Relaxed structures from a DFT study of the reaction CBr4(g) → CBr3* + Br* (dissociative adsorption; CBr3 goes to the In atom and Br to the P atom) at the two atoms of one dimer (bare In and bare P) on clean InP(001)-2×4 with mixed dimers

They can include metastable forms and reference structures, such as a clean host or a free molecule. Learned potentials proposed many of the starting structures, and made any amorphous part.

A slab (Br4CH24In50P50), relaxed in r2SCAN+rVV10 with the first 56 atoms held:
129
Lattice="16.6476 0 0 0 16.6476 0 0 0 25" pbc="T T F"
H 0.994 0 6
H 3.168 0 6
H 7.33 0 6
H 9.317 0 6
H 11.492 0 6
H 15.654 0 6
H 3.168 4.162 6
H 5.155 4.162 6
H 7.33 4.162 6
H 11.492 4.162 6
H 13.479 4.162 6
H 15.654 4.162 6
H 0.994 8.324 6
H 3.168 8.324 6
H 7.33 8.324 6
H 9.317 8.324 6
H 11.492 8.324 6
H 15.654 8.324 6
H 3.168 12.486 6
H 5.155 12.486 6
H 7.33 12.486 6
H 11.492 12.486 6
H 13.479 12.486 6
H 15.654 12.486 6
P 2.081 0 6.929
P 6.243 0 6.929
P 10.405 0 6.929
P 14.567 0 6.929
P 2.081 4.162 6.929
P 6.243 4.162 6.929
P 10.405 4.162 6.929
P 14.567 4.162 6.929
P 2.081 8.324 6.929
P 6.243 8.324 6.929
P 10.405 8.324 6.929
P 14.567 8.324 6.929
P 2.081 12.486 6.929
P 6.243 12.486 6.929
P 10.405 12.486 6.929
P 14.567 12.486 6.929
In 2.081 2.081 8.4
In 6.243 2.081 8.4
In 10.405 2.081 8.4
In 14.567 2.081 8.4
In 2.081 6.243 8.4
In 6.243 6.243 8.4
In 10.405 6.243 8.4
In 14.567 6.243 8.4
In 2.081 10.405 8.4
In 6.243 10.405 8.4
In 10.405 10.405 8.4
In 14.567 10.405 8.4
In 2.081 14.567 8.4
In 6.243 14.567 8.4
In 10.405 14.567 8.4
In 14.567 14.567 8.4
P 4.17 2.076 9.841
P 12.513 2.062 9.848
P 8.341 6.199 9.83
P 8.341 14.515 9.835
P 0.021 2.117 9.928
P 8.344 2.144 9.863
P 0.024 6.202 9.945
P 12.517 6.246 9.852
P 4.173 6.258 9.858
P 0.023 10.435 9.927
P 4.174 10.396 9.857
P 12.515 10.38 9.856
P 8.343 10.467 9.87
P 0.023 14.534 9.944
P 4.172 14.578 9.861
P 12.516 14.582 9.858
In 8.38 8.313 11.242
In 8.366 16.638 11.233
In 4.21 0.018 11.299
In 12.635 0.008 11.314
In 12.514 4.148 11.319
In 4.2 4.155 11.321
In 4.242 8.328 11.314
In 12.638 8.31 11.311
In 4.227 12.482 11.332
In 12.501 12.478 11.311
In 0.042 0.012 11.422
In 8.413 4.198 11.388
In 0.055 8.327 11.416
In 8.41 12.515 11.4
In 0.089 4.148 11.513
In 0.093 12.473 11.488
P 10.487 8.216 12.654
P 6.336 8.256 12.726
P 6.305 16.597 12.698
P 10.476 16.591 12.657
P 6.308 4.219 12.808
P 2.172 0.067 12.93
P 14.554 4.11 12.948
P 10.461 4.218 12.864
P 2.184 8.335 12.932
P 10.458 12.541 12.872
P 14.566 12.45 12.934
P 6.324 12.562 12.853
P 14.618 0.049 12.996
P 2.211 4.119 13.006
P 14.634 8.32 12.987
P 2.202 12.451 13
In 3.287 6.247 13.998
In 13.5 6.221 14.006
In 13.448 10.371 14.047
In 3.218 14.614 13.951
In 13.543 14.58 13.964
In 3.441 2.064 14.123
In 13.341 2.074 14.121
In 10.522 10.302 14.109
In 3.351 10.361 14.065
In 6.469 2.047 14.158
In 10.318 2.016 14.159
In 6.286 10.362 14.16
In 6.14 6.27 14.441
In 10.715 14.638 14.431
In 10.645 6.301 14.458
In 6.029 14.635 14.453
P 8.415 9.683 15.532
In 8.35 15.839 15.491
P 8.393 1.722 15.823
In 8.376 6.969 16.004
Br 9.032 12.617 16.552
C 8.603 10.699 17.066
Br 10.108 10.042 18.123
Br 6.973 10.686 18.131
Br 8.235 6.678 18.501

A slab (Br4CH24In50P50), relaxed in r2SCAN+rVV10 with the first 56 atoms held:
129
Lattice="16.6476 0 0 0 16.6476 0 0 0 27.5" pbc="T T F"
H 0.994 0 6
H 3.168 0 6
H 7.33 0 6
H 9.317 0 6
H 11.492 0 6
H 15.654 0 6
H 3.168 4.162 6
H 5.155 4.162 6
H 7.33 4.162 6
H 11.492 4.162 6
H 13.479 4.162 6
H 15.654 4.162 6
H 0.994 8.324 6
H 3.168 8.324 6
H 7.33 8.324 6
H 9.317 8.324 6
H 11.492 8.324 6
H 15.654 8.324 6
H 3.168 12.486 6
H 5.155 12.486 6
H 7.33 12.486 6
H 11.492 12.486 6
H 13.479 12.486 6
H 15.654 12.486 6
P 2.081 0 6.929
P 6.243 0 6.929
P 10.405 0 6.929
P 14.567 0 6.929
P 2.081 4.162 6.929
P 6.243 4.162 6.929
P 10.405 4.162 6.929
P 14.567 4.162 6.929
P 2.081 8.324 6.929
P 6.243 8.324 6.929
P 10.405 8.324 6.929
P 14.567 8.324 6.929
P 2.081 12.486 6.929
P 6.243 12.486 6.929
P 10.405 12.486 6.929
P 14.567 12.486 6.929
In 2.081 2.081 8.4
In 6.243 2.081 8.4
In 10.405 2.081 8.4
In 14.567 2.081 8.4
In 2.081 6.243 8.4
In 6.243 6.243 8.4
In 10.405 6.243 8.4
In 14.567 6.243 8.4
In 2.081 10.405 8.4
In 6.243 10.405 8.4
In 10.405 10.405 8.4
In 14.567 10.405 8.4
In 2.081 14.567 8.4
In 6.243 14.567 8.4
In 10.405 14.567 8.4
In 14.567 14.567 8.4
P 12.514 2.068 9.849
P 8.342 6.202 9.831
P 4.172 10.392 9.845
P 12.516 10.391 9.844
P 8.341 14.516 9.833
P 0.023 2.116 9.927
P 4.173 2.07 9.85
P 8.343 2.147 9.867
P 0.023 6.207 9.946
P 4.171 6.255 9.856
P 12.516 6.261 9.858
P 0.023 10.433 9.927
P 8.342 10.471 9.869
P 0.023 14.528 9.946
P 4.173 14.568 9.863
P 12.516 14.574 9.862
In 8.374 8.317 11.244
In 8.375 16.637 11.23
In 4.229 0.004 11.302
In 12.643 0.007 11.304
In 4.209 4.157 11.322
In 12.511 4.157 11.315
In 4.217 8.334 11.307
In 12.647 8.339 11.31
In 4.215 12.463 11.332
In 12.504 12.466 11.324
In 0.048 0.008 11.412
In 8.408 4.203 11.391
In 0.051 8.33 11.428
In 8.41 12.521 11.402
In 0.089 4.151 11.502
In 0.09 12.467 11.5
P 10.494 8.26 12.646
P 10.486 16.569 12.646
P 6.309 8.247 12.708
P 6.325 16.572 12.714
P 6.311 4.229 12.825
P 6.315 12.518 12.846
P 2.179 0.054 12.926
P 14.557 4.113 12.945
P 10.457 4.22 12.866
P 2.182 8.375 12.937
P 14.56 12.412 12.944
P 10.456 12.521 12.887
P 14.629 0.054 12.99
P 2.208 4.12 13.003
P 14.626 8.371 12.995
P 2.206 12.414 13.004
In 3.199 14.581 13.93
In 13.582 14.563 13.928
In 3.248 6.275 13.961
In 13.541 6.253 13.959
In 6.409 2.04 14.143
In 10.352 2 14.124
In 3.418 2.059 14.102
In 13.354 2.075 14.112
In 3.453 10.359 14.143
In 13.333 10.375 14.141
In 6.493 10.325 14.178
In 10.291 10.302 14.171
In 10.711 6.311 14.426
In 6.009 14.586 14.438
In 10.77 14.624 14.421
In 6.076 6.28 14.461
In 8.384 15.696 15.489
In 8.403 7.39 15.607
P 8.387 1.628 15.726
P 8.393 9.966 15.854
Br 9.084 3.751 17.497
Br 11.555 5.743 18.241
Br 8.56 6.864 18.507
C 9.731 5.246 18.702
Br 9.638 4.706 20.558

A slab (Br4CH24In50P50), relaxed in r2SCAN+rVV10 with the first 56 atoms held:
129
Lattice="16.6476 0 0 0 16.6476 0 0 0 27.5" pbc="T T F"
H 0.994 0 6
H 3.168 0 6
H 7.33 0 6
H 9.317 0 6
H 11.492 0 6
H 15.654 0 6
H 3.168 4.162 6
H 5.155 4.162 6
H 7.33 4.162 6
H 11.492 4.162 6
H 13.479 4.162 6
H 15.654 4.162 6
H 0.994 8.324 6
H 3.168 8.324 6
H 7.33 8.324 6
H 9.317 8.324 6
H 11.492 8.324 6
H 15.654 8.324 6
H 3.168 12.486 6
H 5.155 12.486 6
H 7.33 12.486 6
H 11.492 12.486 6
H 13.479 12.486 6
H 15.654 12.486 6
P 2.081 0 6.929
P 6.243 0 6.929
P 10.405 0 6.929
P 14.567 0 6.929
P 2.081 4.162 6.929
P 6.243 4.162 6.929
P 10.405 4.162 6.929
P 14.567 4.162 6.929
P 2.081 8.324 6.929
P 6.243 8.324 6.929
P 10.405 8.324 6.929
P 14.567 8.324 6.929
P 2.081 12.486 6.929
P 6.243 12.486 6.929
P 10.405 12.486 6.929
P 14.567 12.486 6.929
In 2.081 2.081 8.4
In 6.243 2.081 8.4
In 10.405 2.081 8.4
In 14.567 2.081 8.4
In 2.081 6.243 8.4
In 6.243 6.243 8.4
In 10.405 6.243 8.4
In 14.567 6.243 8.4
In 2.081 10.405 8.4
In 6.243 10.405 8.4
In 10.405 10.405 8.4
In 14.567 10.405 8.4
In 2.081 14.567 8.4
In 6.243 14.567 8.4
In 10.405 14.567 8.4
In 14.567 14.567 8.4
P 4.173 2.07 9.85
P 12.514 2.068 9.849
P 8.342 6.201 9.832
P 4.171 10.395 9.843
P 12.515 10.39 9.845
P 8.342 14.517 9.834
P 0.023 2.116 9.926
P 8.344 2.146 9.868
P 0.023 6.207 9.945
P 4.171 6.255 9.856
P 12.516 6.262 9.857
P 0.022 10.434 9.927
P 8.344 10.47 9.87
P 0.023 14.528 9.945
P 4.173 14.567 9.861
P 12.515 14.575 9.863
In 8.378 8.317 11.247
In 8.378 16.637 11.233
In 4.224 0.003 11.299
In 12.636 0.008 11.308
In 4.208 4.157 11.323
In 12.509 4.16 11.314
In 4.212 8.337 11.302
In 12.643 8.338 11.312
In 4.215 12.464 11.333
In 12.503 12.467 11.323
In 0.05 0.008 11.411
In 8.414 4.203 11.392
In 0.049 8.33 11.427
In 8.41 12.521 11.403
In 0.094 4.151 11.502
In 0.09 12.467 11.5
P 6.305 8.252 12.696
P 10.496 8.253 12.658
P 6.32 16.56 12.705
P 10.483 16.58 12.661
P 6.314 4.218 12.823
P 6.315 12.516 12.847
P 2.178 0.057 12.928
P 14.56 4.117 12.94
P 10.461 4.231 12.87
P 2.18 8.373 12.935
P 14.56 12.414 12.943
P 10.456 12.521 12.888
P 14.629 0.049 12.986
P 2.21 4.119 13.005
P 14.624 8.372 12.993
P 2.206 12.415 13.004
In 3.198 14.583 13.932
In 13.581 14.561 13.935
In 3.248 6.275 13.964
In 13.541 6.253 13.961
In 6.428 2.024 14.131
In 10.372 2.017 14.139
In 3.428 2.059 14.109
In 13.369 2.075 14.102
In 3.45 10.357 14.139
In 13.334 10.377 14.14
In 6.49 10.32 14.178
In 10.29 10.302 14.172
In 6.08 6.276 14.439
In 6.007 14.584 14.439
In 10.767 14.623 14.427
In 10.712 6.316 14.451
In 8.381 15.695 15.49
In 8.378 7.387 15.615
P 8.394 1.628 15.727
P 8.394 9.963 15.853
Br 7.722 3.755 17.504
Br 5.254 5.742 18.268
Br 8.248 6.872 18.504
C 7.083 5.249 18.712
Br 7.196 4.715 20.568

A slab (Br4CH24In50P50), relaxed in r2SCAN+rVV10 with the first 56 atoms held:
129
Lattice="16.6476 0 0 0 16.6476 0 0 0 27.5" pbc="T T F"
H 0.994 0 6
H 3.168 0 6
H 7.33 0 6
H 9.317 0 6
H 11.492 0 6
H 15.654 0 6
H 3.168 4.162 6
H 5.155 4.162 6
H 7.33 4.162 6
H 11.492 4.162 6
H 13.479 4.162 6
H 15.654 4.162 6
H 0.994 8.324 6
H 3.168 8.324 6
H 7.33 8.324 6
H 9.317 8.324 6
H 11.492 8.324 6
H 15.654 8.324 6
H 3.168 12.486 6
H 5.155 12.486 6
H 7.33 12.486 6
H 11.492 12.486 6
H 13.479 12.486 6
H 15.654 12.486 6
P 2.081 0 6.929
P 6.243 0 6.929
P 10.405 0 6.929
P 14.567 0 6.929
P 2.081 4.162 6.929
P 6.243 4.162 6.929
P 10.405 4.162 6.929
P 14.567 4.162 6.929
P 2.081 8.324 6.929
P 6.243 8.324 6.929
P 10.405 8.324 6.929
P 14.567 8.324 6.929
P 2.081 12.486 6.929
P 6.243 12.486 6.929
P 10.405 12.486 6.929
P 14.567 12.486 6.929
In 2.081 2.081 8.4
In 6.243 2.081 8.4
In 10.405 2.081 8.4
In 14.567 2.081 8.4
In 2.081 6.243 8.4
In 6.243 6.243 8.4
In 10.405 6.243 8.4
In 14.567 6.243 8.4
In 2.081 10.405 8.4
In 6.243 10.405 8.4
In 10.405 10.405 8.4
In 14.567 10.405 8.4
In 2.081 14.567 8.4
In 6.243 14.567 8.4
In 10.405 14.567 8.4
In 14.567 14.567 8.4
P 4.172 2.065 9.844
P 12.514 2.064 9.847
P 8.343 6.198 9.833
P 4.169 10.406 9.839
P 12.514 10.386 9.846
P 8.341 14.521 9.837
P 0.024 2.115 9.928
P 8.345 2.138 9.865
P 0.023 6.206 9.946
P 4.171 6.251 9.859
P 12.515 6.255 9.861
P 0.022 10.437 9.926
P 8.346 10.479 9.864
P 0.025 14.532 9.949
P 4.174 14.575 9.864
P 12.515 14.573 9.863
In 8.384 8.323 11.23
In 8.377 16.638 11.247
In 4.227 0.009 11.309
In 12.643 0.006 11.308
In 4.201 4.144 11.318
In 12.509 4.148 11.318
In 4.196 8.345 11.287
In 12.639 8.333 11.313
In 4.216 12.474 11.334
In 12.504 12.464 11.324
In 0.057 0.011 11.422
In 8.42 4.193 11.385
In 0.043 8.332 11.422
In 8.409 12.525 11.405
In 0.092 4.148 11.503
In 0.092 12.47 11.502
P 6.303 8.293 12.66
P 10.488 8.251 12.662
P 6.317 16.578 12.725
P 10.493 16.572 12.661
P 6.315 4.179 12.808
P 2.19 0.066 12.941
P 14.559 4.1 12.943
P 10.458 4.201 12.876
P 2.172 8.379 12.931
P 14.559 12.413 12.944
P 6.314 12.526 12.85
P 10.456 12.517 12.889
P 14.63 0.049 12.99
P 2.21 4.118 13.007
P 14.621 8.373 12.994
P 2.209 12.428 13.008
In 13.558 6.243 13.946
In 3.253 6.28 13.941
In 3.221 14.592 13.947
In 13.572 14.562 13.935
In 3.441 2.072 14.134
In 13.348 2.062 14.125
In 3.442 10.364 14.126
In 13.331 10.382 14.141
In 6.489 2.023 14.185
In 10.322 1.99 14.166
In 6.479 10.333 14.182
In 10.284 10.304 14.178
In 6.089 6.28 14.332
In 10.733 6.294 14.43
In 10.756 14.616 14.437
In 6.038 14.589 14.459
In 8.377 7.395 15.53
In 8.397 15.76 15.482
P 8.412 1.653 15.839
P 8.381 9.952 15.859
Br 5.561 4.256 17.217
Br 5.231 7.363 17.968
Br 8.145 5.99 18.121
C 6.161 5.71 18.384
Br 5.875 5.224 20.23

A slab (Br4CH24In50P50), relaxed in r2SCAN+rVV10 with the first 56 atoms held:
129
Lattice="16.6476 0 0 0 16.6476 0 0 0 27.5" pbc="T T F"
H 0.994 0 6
H 3.168 0 6
H 7.33 0 6
H 9.317 0 6
H 11.492 0 6
H 15.654 0 6
H 3.168 4.162 6
H 5.155 4.162 6
H 7.33 4.162 6
H 11.492 4.162 6
H 13.479 4.162 6
H 15.654 4.162 6
H 0.994 8.324 6
H 3.168 8.324 6
H 7.33 8.324 6
H 9.317 8.324 6
H 11.492 8.324 6
H 15.654 8.324 6
H 3.168 12.486 6
H 5.155 12.486 6
H 7.33 12.486 6
H 11.492 12.486 6
H 13.479 12.486 6
H 15.654 12.486 6
P 2.081 0 6.929
P 6.243 0 6.929
P 10.405 0 6.929
P 14.567 0 6.929
P 2.081 4.162 6.929
P 6.243 4.162 6.929
P 10.405 4.162 6.929
P 14.567 4.162 6.929
P 2.081 8.324 6.929
P 6.243 8.324 6.929
P 10.405 8.324 6.929
P 14.567 8.324 6.929
P 2.081 12.486 6.929
P 6.243 12.486 6.929
P 10.405 12.486 6.929
P 14.567 12.486 6.929
In 2.081 2.081 8.4
In 6.243 2.081 8.4
In 10.405 2.081 8.4
In 14.567 2.081 8.4
In 2.081 6.243 8.4
In 6.243 6.243 8.4
In 10.405 6.243 8.4
In 14.567 6.243 8.4
In 2.081 10.405 8.4
In 6.243 10.405 8.4
In 10.405 10.405 8.4
In 14.567 10.405 8.4
In 2.081 14.567 8.4
In 6.243 14.567 8.4
In 10.405 14.567 8.4
In 14.567 14.567 8.4
P 4.17 2.076 9.841
P 12.513 2.062 9.848
P 8.341 6.199 9.83
P 8.341 14.515 9.835
P 0.021 2.117 9.928
P 8.344 2.144 9.863
P 0.024 6.202 9.945
P 12.517 6.246 9.852
P 4.173 6.258 9.858
P 0.023 10.435 9.927
P 4.174 10.396 9.857
P 12.515 10.38 9.856
P 8.343 10.467 9.87
P 0.023 14.534 9.944
P 4.172 14.578 9.861
P 12.516 14.582 9.858
In 8.38 8.313 11.242
In 8.366 16.638 11.233
In 4.21 0.018 11.299
In 12.635 0.008 11.314
In 12.514 4.148 11.319
In 4.2 4.155 11.321
In 4.242 8.328 11.314
In 12.638 8.31 11.311
In 4.227 12.482 11.332
In 12.501 12.478 11.311
In 0.042 0.012 11.422
In 8.413 4.198 11.388
In 0.055 8.327 11.416
In 8.41 12.515 11.4
In 0.089 4.148 11.513
In 0.093 12.473 11.488
P 10.487 8.216 12.654
P 6.336 8.256 12.726
P 6.305 16.597 12.698
P 10.476 16.591 12.657
P 6.308 4.219 12.808
P 2.172 0.067 12.93
P 14.554 4.11 12.948
P 10.461 4.218 12.864
P 2.184 8.335 12.932
P 10.458 12.541 12.872
P 14.566 12.45 12.934
P 6.324 12.562 12.853
P 14.618 0.049 12.996
P 2.211 4.119 13.006
P 14.634 8.32 12.987
P 2.202 12.451 13
In 3.287 6.247 13.998
In 13.5 6.221 14.006
In 13.448 10.371 14.047
In 3.218 14.614 13.951
In 13.543 14.58 13.964
In 3.441 2.064 14.123
In 13.341 2.074 14.121
In 10.522 10.302 14.109
In 3.351 10.361 14.065
In 6.469 2.047 14.158
In 10.318 2.016 14.159
In 6.286 10.362 14.16
In 6.14 6.27 14.441
In 10.715 14.638 14.431
In 10.645 6.301 14.458
In 6.029 14.635 14.453
P 8.415 9.683 15.532
In 8.35 15.839 15.491
P 8.393 1.722 15.823
In 8.376 6.969 16.004
Br 9.032 12.617 16.552
C 8.603 10.699 17.066
Br 10.108 10.042 18.123
Br 6.972 10.686 18.131
Br 8.235 6.678 18.501
